Relaxed structures from a DFT study of Ru(EtCp) adsorbed on Al-terminated RuAl(100)

They can include metastable forms and reference structures, such as a clean host or a free molecule. Learned potentials proposed many of the starting structures, and made any amorphous part.

A slab (Al48C7H9Ru37), relaxed in rev-vdW-DF2 with the first 48 atoms held:
101
Lattice="10.7907 0 0 -4.1503 9.9606 0 0 0 27.5" pbc="T T F"
Al 0 0 6
Al 4.15 0.83 6
Al 8.3 1.66 6
Al 1.66 2.49 6
Al 5.81 3.32 6
Al -0.83 4.15 6
Al 3.32 4.98 6
Al 7.471 5.81 6
Al 0.83 6.64 6
Al 4.98 7.471 6
Al -1.66 8.3 6
Al 2.49 9.131 6
Ru 2.075 0.415 7.496
Ru 6.225 1.245 7.496
Ru -0.415 2.075 7.496
Ru 3.735 2.905 7.496
Ru 7.886 3.735 7.496
Ru 1.245 4.565 7.496
Ru 5.395 5.395 7.496
Ru -1.245 6.225 7.496
Ru 2.905 7.056 7.496
Ru 7.055 7.886 7.496
Ru 0.415 8.716 7.496
Ru 4.565 9.546 7.496
Al 0 0 8.993
Al 4.15 0.83 8.993
Al 8.3 1.66 8.993
Al 1.66 2.49 8.993
Al 5.81 3.32 8.993
Al -0.83 4.15 8.993
Al 3.32 4.98 8.993
Al 7.471 5.81 8.993
Al 0.83 6.64 8.993
Al 4.98 7.471 8.993
Al -1.66 8.3 8.993
Al 2.49 9.131 8.993
Ru 2.075 0.415 10.489
Ru 6.225 1.245 10.489
Ru -0.415 2.075 10.489
Ru 3.735 2.905 10.489
Ru 7.886 3.735 10.489
Ru 1.245 4.565 10.489
Ru 5.395 5.395 10.489
Ru -1.245 6.225 10.489
Ru 2.905 7.056 10.489
Ru 7.055 7.886 10.489
Ru 0.415 8.716 10.489
Ru 4.565 9.546 10.489
Al 4.146 0.833 11.972
Al 8.305 1.653 11.976
Al 1.675 2.497 11.976
Al 5.802 3.322 11.976
Al -0.822 4.148 11.976
Al 3.306 4.973 11.977
Al 7.465 5.818 11.976
Al 0.834 6.638 11.971
Al 4.982 7.487 11.977
Al -1.665 8.303 11.972
Al 2.494 9.128 11.972
Al 6.64 9.945 11.978
Ru 7.884 3.736 13.425
Ru 2.078 0.413 13.534
Ru 6.228 1.25 13.491
Ru -0.411 2.073 13.496
Ru 5.391 5.399 13.497
Ru -1.25 6.22 13.491
Ru 2.903 7.058 13.532
Ru 0.414 8.714 13.541
Ru 3.766 2.914 13.568
Ru 1.214 4.558 13.564
Ru 7.06 7.856 13.567
Ru 4.562 9.575 13.566
Al 0.002 0.003 14.799
Al 4.168 0.838 14.797
Al 1.662 2.487 14.791
Al 3.318 4.984 14.797
Al 0.816 6.631 14.795
Al 4.978 7.469 14.797
Al -1.662 8.283 14.797
Al 2.49 9.149 14.795
Al 8.29 1.718 14.918
Al 5.873 3.336 14.918
Al -0.89 4.138 14.928
Al 7.479 5.751 14.929
Ru 7.891 3.723 16.365
H 0.661 3.587 17.396
H 10.145 1.426 17.779
H 7.302 1.401 18.184
C 7.525 2.467 18.188
H 5.478 3.404 18.173
C 6.559 3.524 18.187
C 8.842 3.042 18.288
C 8.67 4.471 18.325
C 7.266 4.764 18.265
H 6.818 5.753 18.313
C 0.599 3.092 18.381
H -1.327 5.206 18.43
C -0.679 2.266 18.497
H 1.489 2.456 18.5
H 0.644 3.878 19.15
H -0.718 1.802 19.501

A slab (Al48C7H9Ru37), relaxed in rev-vdW-DF2 with the first 48 atoms held:
101
Lattice="10.7907 0 0 -4.1503 9.9606 0 0 0 27.5" pbc="T T F"
Al 0 0 6
Al 4.15 0.83 6
Al 8.3 1.66 6
Al 1.66 2.49 6
Al 5.81 3.32 6
Al -0.83 4.15 6
Al 3.32 4.98 6
Al 7.471 5.81 6
Al 0.83 6.64 6
Al 4.98 7.471 6
Al -1.66 8.3 6
Al 2.49 9.131 6
Ru 2.075 0.415 7.496
Ru 6.225 1.245 7.496
Ru -0.415 2.075 7.496
Ru 3.735 2.905 7.496
Ru 7.886 3.735 7.496
Ru 1.245 4.565 7.496
Ru 5.395 5.395 7.496
Ru -1.245 6.225 7.496
Ru 2.905 7.056 7.496
Ru 7.055 7.886 7.496
Ru 0.415 8.716 7.496
Ru 4.565 9.546 7.496
Al 0 0 8.993
Al 4.15 0.83 8.993
Al 8.3 1.66 8.993
Al 1.66 2.49 8.993
Al 5.81 3.32 8.993
Al -0.83 4.15 8.993
Al 3.32 4.98 8.993
Al 7.471 5.81 8.993
Al 0.83 6.64 8.993
Al 4.98 7.471 8.993
Al -1.66 8.3 8.993
Al 2.49 9.131 8.993
Ru 2.075 0.415 10.489
Ru 6.225 1.245 10.489
Ru -0.415 2.075 10.489
Ru 3.735 2.905 10.489
Ru 7.886 3.735 10.489
Ru 1.245 4.565 10.489
Ru 5.395 5.395 10.489
Ru -1.245 6.225 10.489
Ru 2.905 7.056 10.489
Ru 7.055 7.886 10.489
Ru 0.415 8.716 10.489
Ru 4.565 9.546 10.489
Al 10.783 0.002 11.975
Al 4.158 0.83 11.976
Al 8.285 1.653 11.977
Al 1.656 2.497 11.976
Al 5.814 3.316 11.972
Al -0.829 4.167 11.976
Al 3.315 4.983 11.972
Al 7.475 5.809 11.971
Al 0.83 6.623 11.977
Al 4.976 7.474 11.973
Al -1.656 8.294 11.976
Al 2.505 9.137 11.977
Ru 2.075 0.416 13.425
Ru -0.42 2.08 13.494
Ru 3.732 2.899 13.495
Ru 7.882 3.737 13.532
Ru 5.394 5.395 13.539
Ru 2.907 7.054 13.537
Ru 7.06 7.891 13.493
Ru 0.419 8.714 13.493
Ru 6.194 1.236 13.568
Ru 1.249 4.534 13.566
Ru -1.248 6.257 13.564
Ru 4.593 9.553 13.564
Al 8.3 1.663 14.795
Al 5.794 3.313 14.796
Al -0.834 4.151 14.796
Al 3.319 4.961 14.797
Al 7.47 5.827 14.789
Al 0.83 6.639 14.796
Al 4.999 7.479 14.798
Al 2.49 9.129 14.798
Al 0.054 0.016 14.915
Al 4.089 0.813 14.933
Al 1.669 2.426 14.918
Al -1.666 8.363 14.928
Ru 2.055 0.409 16.366
H -2.127 6.803 17.404
H 6.457 8.043 17.753
C 0.761 0.734 18.175
H -0.312 0.919 18.161
C 1.782 1.736 18.182
H 1.624 2.812 18.165
C 3.047 1.072 18.274
H 4.018 1.556 18.331
C -2.769 9.399 18.281
C -1.348 9.621 18.338
C -2.636 6.855 18.382
H 7.547 5.945 18.498
C 7.285 8.105 18.482
H -0.587 8.853 18.453
H -1.859 6.839 19.161
H 6.807 8.131 19.48

A slab (Al48C7H9Ru37), relaxed in rev-vdW-DF2 with the first 48 atoms held:
101
Lattice="10.7907 0 0 -4.1503 9.9606 0 0 0 27.5" pbc="T T F"
Al 0 0 6
Al 4.15 0.83 6
Al 8.3 1.66 6
Al 1.66 2.49 6
Al 5.81 3.32 6
Al -0.83 4.15 6
Al 3.32 4.98 6
Al 7.471 5.81 6
Al 0.83 6.64 6
Al 4.98 7.471 6
Al -1.66 8.3 6
Al 2.49 9.131 6
Ru 2.075 0.415 7.496
Ru 6.225 1.245 7.496
Ru -0.415 2.075 7.496
Ru 3.735 2.905 7.496
Ru 7.886 3.735 7.496
Ru 1.245 4.565 7.496
Ru 5.395 5.395 7.496
Ru -1.245 6.225 7.496
Ru 2.905 7.056 7.496
Ru 7.055 7.886 7.496
Ru 0.415 8.716 7.496
Ru 4.565 9.546 7.496
Al 0 0 8.993
Al 4.15 0.83 8.993
Al 8.3 1.66 8.993
Al 1.66 2.49 8.993
Al 5.81 3.32 8.993
Al -0.83 4.15 8.993
Al 3.32 4.98 8.993
Al 7.471 5.81 8.993
Al 0.83 6.64 8.993
Al 4.98 7.471 8.993
Al -1.66 8.3 8.993
Al 2.49 9.131 8.993
Ru 2.075 0.415 10.489
Ru 6.225 1.245 10.489
Ru -0.415 2.075 10.489
Ru 3.735 2.905 10.489
Ru 7.886 3.735 10.489
Ru 1.245 4.565 10.489
Ru 5.395 5.395 10.489
Ru -1.245 6.225 10.489
Ru 2.905 7.056 10.489
Ru 7.055 7.886 10.489
Ru 0.415 8.716 10.489
Ru 4.565 9.546 10.489
Al 10.786 0.002 11.972
Al 4.155 0.828 11.972
Al 8.3 1.644 11.978
Al 1.656 2.493 11.972
Al 5.815 3.313 11.976
Al -0.815 4.157 11.976
Al 3.312 4.982 11.976
Al 7.478 5.808 11.976
Al 0.816 6.633 11.977
Al 4.975 7.478 11.977
Al -1.656 8.298 11.971
Al 2.492 9.146 11.977
Ru 5.394 5.396 13.425
Ru 2.074 0.413 13.541
Ru -0.412 2.073 13.534
Ru 3.738 2.91 13.491
Ru 7.89 3.733 13.496
Ru 2.901 7.059 13.498
Ru 7.051 7.88 13.491
Ru 0.413 8.718 13.532
Ru 6.223 1.274 13.566
Ru 1.276 4.574 13.567
Ru -1.276 6.218 13.564
Ru 4.57 9.515 13.568
Al 4.151 0.849 14.795
Al 8.303 1.663 14.799
Al 1.678 2.498 14.797
Al -0.828 4.147 14.791
Al 0.828 6.644 14.796
Al -1.674 8.291 14.795
Al 2.488 9.129 14.797
Al 6.639 9.943 14.797
Al 5.8 3.377 14.917
Al 3.383 4.995 14.919
Al 7.411 5.798 14.927
Al 4.989 7.41 14.931
Ru 5.403 5.381 16.365
H -1.816 5.356 17.404
H 7.735 3.15 17.758
H 4.893 3.027 18.174
C 5.081 4.1 18.182
H 3.005 4.968 18.175
C 4.081 5.124 18.188
C 6.378 4.716 18.283
C 6.16 6.139 18.328
C 4.748 6.386 18.271
H 4.267 7.36 18.324
C -1.868 4.849 18.383
H 6.93 6.899 18.436
C 7.673 3.98 18.486
H -0.958 4.242 18.5
H -1.852 5.628 19.16
H 7.647 3.504 19.484

A slab (Al48C7H9Ru37), relaxed in rev-vdW-DF2 with the first 48 atoms held:
101
Lattice="10.7907 0 0 -4.1503 9.9606 0 0 0 27.5" pbc="T T F"
Al 0 0 6
Al 4.15 0.83 6
Al 8.3 1.66 6
Al 1.66 2.49 6
Al 5.81 3.32 6
Al -0.83 4.15 6
Al 3.32 4.98 6
Al 7.471 5.81 6
Al 0.83 6.64 6
Al 4.98 7.471 6
Al -1.66 8.3 6
Al 2.49 9.131 6
Ru 2.075 0.415 7.496
Ru 6.225 1.245 7.496
Ru -0.415 2.075 7.496
Ru 3.735 2.905 7.496
Ru 7.886 3.735 7.496
Ru 1.245 4.565 7.496
Ru 5.395 5.395 7.496
Ru -1.245 6.225 7.496
Ru 2.905 7.056 7.496
Ru 7.055 7.886 7.496
Ru 0.415 8.716 7.496
Ru 4.565 9.546 7.496
Al 0 0 8.993
Al 4.15 0.83 8.993
Al 8.3 1.66 8.993
Al 1.66 2.49 8.993
Al 5.81 3.32 8.993
Al -0.83 4.15 8.993
Al 3.32 4.98 8.993
Al 7.471 5.81 8.993
Al 0.83 6.64 8.993
Al 4.98 7.471 8.993
Al -1.66 8.3 8.993
Al 2.49 9.131 8.993
Ru 2.075 0.415 10.489
Ru 6.225 1.245 10.489
Ru -0.415 2.075 10.489
Ru 3.735 2.905 10.489
Ru 7.886 3.735 10.489
Ru 1.245 4.565 10.489
Ru 5.395 5.395 10.489
Ru -1.245 6.225 10.489
Ru 2.905 7.056 10.489
Ru 7.055 7.886 10.489
Ru 0.415 8.716 10.489
Ru 4.565 9.546 10.489
Al 4.136 0.823 11.977
Al 8.295 1.666 11.976
Al 1.664 2.487 11.972
Al 5.812 3.336 11.977
Al -0.835 4.153 11.971
Al 3.324 4.978 11.971
Al 7.47 5.794 11.977
Al 0.826 6.643 11.971
Al 4.984 7.464 11.975
Al -1.645 8.308 11.977
Al 2.482 9.133 11.976
Al -4.143 9.959 11.976
Ru 4.564 9.546 13.427
Ru 6.222 1.247 13.497
Ru -0.42 2.071 13.49
Ru 3.733 2.906 13.533
Ru 1.244 4.565 13.54
Ru -1.243 6.224 13.534
Ru 2.907 7.061 13.492
Ru 7.059 7.883 13.492
Ru 2.046 0.407 13.567
Ru 7.89 3.704 13.567
Ru 5.392 5.424 13.565
Ru 0.444 8.724 13.566
Al 4.151 0.832 14.797
Al 1.644 2.483 14.795
Al 5.808 3.318 14.797
Al -0.832 4.133 14.797
Al 3.32 4.998 14.794
Al 7.473 5.812 14.796
Al 0.846 6.648 14.796
Al -1.661 8.297 14.796
Al 8.31 1.599 14.931
Al 4.971 7.525 14.915
Al 2.549 9.145 14.924
Al 6.584 9.949 14.919
Ru 4.583 9.53 16.36
H 7.005 7.298 17.736
H -3 8.873 17.878
H 4.236 7.181 18.214
C 4.398 8.257 18.205
C 5.682 8.907 18.21
C 9.584 0.364 18.264
C 8.166 0.578 18.295
H -0.443 1.137 18.323
C 7.014 8.23 18.329
H 2.306 9.079 18.304
C 3.377 9.259 18.26
H 7.664 1.539 18.37
H -2.428 7.42 19.843
C 7.382 7.915 19.785
H 6.635 7.249 20.242
H -3.366 8.834 20.387
